Relaxed structures: P31c Si3N4(10-10) on P4mm BaTiO3(110)

1 cell of Si3N4(10-10) on 2 of BaTiO3(110), with [0001] along [1-10]; the film is strained by +4.3% and +0.2% in the plane and −1.4% along its normal. The learned potential PET-MAD placed the film on the substrate, for up to three pairs of terminations. DFT then relaxed up to 6 Å on each side of the interface, with the rest of the substrate held and the rest of the film rigid, and the same atoms of each slab alone.

The strained slab of P31c Si3N4(10-10) alone (48 N and 36 Si atoms), relaxed in r2SCAN+rVV10:
84
Lattice="0 5.6231 0 -8.0758 0 0 0 0 33.6" pbc="T T F"
N -7.774 4.97 6.745
N -2.28 3.59 6.906
N -5.099 3.886 7.136
Si -0.853 4.078 7.436
Si -6.316 4.859 7.473
Si -3.627 3.748 7.846
N -6.354 0.088 9.011
Si -2.68 0.977 8.984
N -3.583 2.389 9.019
N -3.55 5.194 9.038
N -0.558 3.987 9.191
N -1.068 1.152 9.465
Si -7.932 5.491 9.702
Si -4.974 5.458 10.043
Si -0.936 2.735 10.298
Si -3.986 2.681 10.675
N -5.169 3.937 10.913
N -4.639 1.129 11.198
N -2.356 2.951 11.299
N -7.708 2.491 11.44
N -7.569 5.289 11.394
Si -6.676 3.843 11.798
Si -7.736 1.04 12.415
Si -4.684 1.012 12.935
Si -2.118 2.633 12.98
N -1.264 1.103 13.187
N -6.347 1.023 13.494
N -3.814 2.437 13.479
N -6.345 3.826 13.496
N -3.814 5.248 13.512
N -1.263 3.915 13.811
Si -2.119 5.444 14.015
Si -4.684 3.822 14.058
Si -7.735 3.832 14.578
Si -6.682 1.01 15.193
N -7.602 2.439 15.588
N -7.694 5.27 15.566
N -2.345 0.154 15.698
N -4.617 3.95 15.791
N -5.167 1.122 16.087
Si -3.956 5.484 16.328
Si -0.942 5.48 16.694
Si -4.983 2.669 16.911
Si -7.993 2.672 17.27
N -1.13 3.93 17.515
N -0.578 1.139 17.812
N -6.385 2.967 17.907
N -3.655 2.46 18.035
N -3.561 5.253 18.009
Si -2.644 3.823 18.407
Si -3.7 1.021 19.023
Si -0.647 1.012 19.545
Si -6.156 2.633 19.59
N -5.301 1.103 19.796
N -2.309 1.023 20.104
N -7.851 2.437 20.089
N -2.308 3.826 20.106
N -7.852 5.248 20.122
N -5.301 3.915 20.421
Si -6.157 5.444 20.625
Si -0.646 3.822 20.668
Si -3.697 3.832 21.188
Si -2.639 1.018 21.795
N -3.533 2.461 22.21
N -3.662 5.285 22.162
N -6.393 0.14 22.309
N -0.598 3.94 22.407
N -1.133 1.118 22.681
Si -8.026 5.493 22.928
Si -4.962 5.535 23.297
Si -0.94 2.635 23.547
Si -3.895 2.664 23.895
N -5.113 3.948 24.128
N -4.585 1.157 24.408
N -7.586 2.372 24.547
N -2.315 2.9 24.581
Si -6.725 3.783 24.587
N -7.619 5.2 24.587
Si -7.66 0.937 25.765
Si -2.273 2.063 26.132
Si -4.878 1.261 26.158
N -1.066 1.071 26.459
N -6.311 0.806 26.702
N -3.74 2.182 26.849

The interface (14 Ba, 48 N, 42 O, 36 Si and 14 Ti atoms), relaxed in r2SCAN+rVV10:
154
Lattice="0 5.6231 0 -8.0758 0 0 0 0 53.76" pbc="T T F"
O -6.103 1.396 6.997
O -2.065 1.396 6.997
Ba -4.04 5.618 8.018
Ba -0.002 5.618 8.018
O -4.111 2.929 8.179
O -0.073 2.929 8.179
Ti -6.017 2.592 8.26
Ti -1.979 2.592 8.26
O -6.12 4.353 9.503
O -2.082 4.353 9.503
O -6.091 1.456 9.667
O -2.053 1.456 9.667
Ba -8.06 2.79 11.016
Ba -4.022 2.79 11.016
Ti -5.972 5.542 10.973
Ti -1.935 5.542 10.973
O -4.129 5.612 10.971
O -0.091 5.612 10.971
O -6.101 1.406 12.399
O -2.063 1.406 12.399
O -6.101 4.217 12.399
O -2.063 4.217 12.399
Ba -8.063 0 13.805
Ba -4.025 0 13.805
Ti -5.989 2.812 13.805
O -4.123 2.812 13.805
Ti -1.951 2.812 13.805
O -0.085 2.812 13.805
O -6.101 1.406 15.21
O -2.063 1.406 15.21
O -6.101 4.217 15.21
O -2.063 4.217 15.21
Ti -5.989 0 16.616
O -4.123 0 16.616
Ti -1.951 0 16.616
O -0.085 0 16.616
Ba -8.063 2.812 16.616
Ba -4.025 2.812 16.616
O -6.101 1.406 18.022
O -2.063 1.406 18.022
O -6.101 4.217 18.022
O -2.063 4.217 18.022
Ba -8.063 0 19.428
Ba -4.025 0 19.428
Ti -5.989 2.812 19.428
O -4.123 2.812 19.428
Ti -1.951 2.812 19.428
O -0.085 2.812 19.428
O -2.074 1.431 20.838
O -6.109 1.459 20.789
O -6.103 4.243 20.873
O -2.059 4.236 20.863
O -0.099 0.042 22.172
Ba -8.031 2.834 22.222
Ba -4.043 2.823 22.192
Ti -1.897 5.601 22.222
O -4.143 0.01 22.291
Ti -6.009 5.575 22.302
O -6.068 1.545 23.521
O -2.057 1.472 23.612
O -2.042 4.308 23.718
O -6.207 4.436 23.763
Ti -1.915 2.768 24.828
Ti -6.004 2.671 24.939
O -4.155 3.045 24.922
Ba -4.064 0.033 25.093
O -0.123 2.92 25.163
O -5.964 1.513 26.243
O -2.374 1.692 26.369
Ba -7.85 5.605 26.511
Si -2.717 1.558 27.935
N -3.126 5.5 28.326
N -5.969 4.694 28.429
N -1.131 1.334 28.71
N -3.619 2.778 28.674
Si -4.384 4.384 28.822
N -0.541 4.166 29.032
Si -1.665 5.407 29.323
Si -0.687 2.599 29.79
Si -6.962 4.363 29.765
Si -3.629 2.625 30.422
N -7.141 2.696 30.428
N -4.381 4.16 30.616
N -4.559 1.279 30.937
N -1.988 2.611 30.959
N -2.035 5.487 30.988
N -7.231 5.603 31.034
Si -6.281 1.465 31.332
Si -3.7 5.474 31.473
Si -0.638 5.481 32
Si -1.668 2.64 32.632
N -0.684 1.27 33.011
N -0.752 4.076 33.001
N -6.046 1.744 33.056
N -3.792 5.557 33.194
N -3.21 2.747 33.492
Si -4.42 1.487 33.733
Si -7.435 1.483 34.099
Si -3.394 4.295 34.315
Si -0.384 4.298 34.675
N -7.247 5.555 34.919
N -7.798 2.765 35.217
N -1.992 4.593 35.312
N -4.816 1.256 35.414
N -4.722 4.085 35.439
Si -5.732 5.449 35.812
Si -4.677 2.647 36.428
Si -7.73 2.637 36.949
Si -2.221 4.259 36.994
N -3.075 2.728 37.201
N -0.525 1.251 37.527
N -6.068 2.649 37.508
N -0.525 4.062 37.493
N -6.069 5.452 37.511
N -3.076 5.54 37.825
Si -2.219 1.446 38.029
Si -7.73 5.448 38.073
Si -4.68 5.457 38.592
Si -5.733 2.636 39.207
N -4.721 1.272 39.581
N -4.813 4.064 39.603
N -1.994 1.78 39.713
N -7.798 5.576 39.805
N -7.248 2.747 40.101
Si -0.383 1.487 40.343
Si -3.397 1.483 40.709
Si -7.432 4.295 40.925
Si -4.421 4.298 41.285
N -3.209 5.555 41.529
N -3.76 2.765 41.827
N -6.03 4.593 41.922
N -0.755 1.27 42.017
N -0.684 4.087 41.999
Si -1.663 5.455 42.377
Si -0.633 2.679 43.011
Si -3.657 2.691 43.536
Si -6.284 4.287 43.66
N -7.224 2.796 43.938
N -2.003 2.694 44.057
N -4.544 4.113 44.058
N -1.983 5.426 44.056
N -4.354 1.373 44.35
Si -3.635 5.486 44.506
N -7.135 5.51 44.57
Si -0.666 5.424 45.215
Si -6.985 1.59 45.257
Si -1.597 2.571 45.727
N -0.53 1.332 45.965
Si -4.453 1.618 46.142
N -1.195 4.191 46.334
N -3.701 5.615 46.329
N -5.972 1.998 46.493
N -3.138 2.661 46.635
Si -2.829 4.307 46.769

The strained slab of P31c Si3N4(10-10) alone (48 N and 36 Si atoms), relaxed in r2SCAN+rVV10:
84
Lattice="0 5.6231 0 -8.0758 0 0 0 0 32" pbc="T T F"
Si -2.846 1.486 6.705
N -3.16 5.469 6.869
N -5.984 4.794 6.996
N -1.213 1.367 7.165
N -3.715 2.789 7.166
Si -4.461 4.408 7.358
N -0.549 4.135 7.534
Si -1.619 5.378 7.772
Si -7.001 4.388 8.232
Si -0.684 2.6 8.278
N -7.145 2.686 8.913
Si -3.637 2.65 8.984
N -4.355 4.171 9.148
N -4.553 1.286 9.442
N -2.013 5.502 9.449
N -1.988 2.607 9.455
N -7.244 5.603 9.536
Si -6.293 1.459 9.819
Si -3.667 5.493 9.971
Si -0.637 5.488 10.49
Si -1.662 2.644 11.13
N -0.689 1.273 11.511
N -6.045 1.744 11.546
N -0.758 4.083 11.494
N -3.77 5.571 11.689
N -3.209 2.753 11.983
Si -4.42 1.493 12.224
Si -7.434 1.489 12.591
Si -3.393 4.301 12.807
Si -0.383 4.304 13.167
N -7.246 5.561 13.411
N -7.797 2.771 13.709
N -1.991 4.599 13.803
N -4.815 1.262 13.905
N -4.721 4.091 13.931
Si -5.731 5.455 14.304
Si -4.676 2.653 14.92
Si -7.729 2.643 15.441
Si -2.22 4.265 15.486
N -3.074 2.734 15.693
N -0.524 1.256 16.018
N -6.067 2.655 16
N -0.524 4.068 15.985
N -6.068 5.458 16.003
N -3.075 5.546 16.317
Si -2.218 1.452 16.521
Si -7.729 5.454 16.564
Si -4.679 5.463 17.084
Si -5.732 2.642 17.699
N -4.72 1.278 18.072
N -4.812 4.07 18.094
N -1.993 1.785 18.204
N -7.797 5.582 18.297
N -7.247 2.753 18.593
Si -0.382 1.493 18.834
Si -3.396 1.489 19.2
Si -7.431 4.301 19.417
Si -4.42 4.304 19.776
N -3.208 5.561 20.021
N -3.759 2.771 20.319
N -6.029 4.599 20.413
N -0.754 1.275 20.508
N -0.683 4.093 20.49
Si -1.662 5.461 20.869
Si -0.632 2.684 21.502
Si -3.656 2.697 22.028
Si -6.283 4.293 22.152
N -7.223 2.801 22.43
N -2.002 2.7 22.549
N -4.543 4.119 22.549
N -1.982 5.432 22.547
N -4.353 1.379 22.841
Si -3.634 5.491 22.997
N -7.134 5.516 23.062
Si -6.984 1.596 23.748
Si -0.665 5.43 23.707
Si -1.596 2.576 24.219
N -0.529 1.337 24.456
Si -4.452 1.624 24.634
N -1.194 4.197 24.826
N -3.7 5.621 24.82
N -5.971 2.004 24.984
N -3.137 2.666 25.127
Si -2.828 4.313 25.26
